Relaxed structures: Fm-3m NbC(100) on Fm-3m HfC(100)

1 cell of NbC(100) on 1 of HfC(100), with [01-1] along [011]; the film is strained by +3.5% and +3.5% in the plane and −1.1% along its normal. The learned potential PET-MAD placed the film on the substrate, for up to three pairs of terminations. DFT then relaxed up to 6 Å on each side of the interface, with the rest of the substrate held and the rest of the film rigid, and the same atoms of each slab alone.

The interface (11 C, 5 Hf and 6 Nb atoms), relaxed in r2SCAN+rVV10:
22
Lattice="3.2753 0 0 0 3.2753 0 0 0 35.84" pbc="T T F"
C 1.636 1.635 6.625
Hf 3.275 0 6.705
C 3.273 3.273 8.909
Hf 1.638 1.639 8.964
Hf 0 0 11.241
C 1.638 1.638 11.241
C 0 0 13.553
Hf 1.638 1.638 13.56
Hf 0.001 0 15.865
C 1.638 1.638 15.881
Nb 1.639 1.637 18.135
C 0.001 3.275 18.13
C 1.639 1.638 20.337
Nb 0.001 3.274 20.322
Nb 1.64 1.638 22.519
C 0.001 3.275 22.538
C 1.639 1.637 24.735
Nb 0.002 3.275 24.735
Nb 1.642 1.638 26.914
C 0.004 0 26.976
Nb 0.005 0.003 29.011
C 1.644 1.636 29.201

The slab of Fm-3m HfC(100) alone (5 C and 5 Hf atoms), relaxed in r2SCAN+rVV10:
10
Lattice="3.2753 0 0 0 3.2753 0 0 0 22.4" pbc="T T F"
C 1.636 1.635 6.585
Hf 3.275 0 6.666
Hf 1.638 1.639 8.924
C 3.273 3.273 8.87
Hf 0 0 11.202
C 1.638 1.638 11.202
C 0 0 13.528
Hf 1.638 1.638 13.509
C 1.636 1.637 15.823
Hf 0.001 3.275 15.758

The strained slab of Fm-3m NbC(100) alone (6 C and 6 Nb atoms), relaxed in r2SCAN+rVV10:
12
Lattice="3.2753 0 0 0 3.2753 0 0 0 25.6" pbc="T T F"
C 0.002 3.27 7.273
Nb 1.639 1.632 7.43
C 1.639 1.632 9.474
Nb 0.001 3.27 9.533
Nb 1.638 1.634 11.679
C 0 3.271 11.71
C 1.639 1.632 13.906
Nb 0.002 3.27 13.906
Nb 1.642 1.633 16.084
C 0.004 3.27 16.146
Nb 0.005 3.273 18.181
C 1.644 1.631 18.371
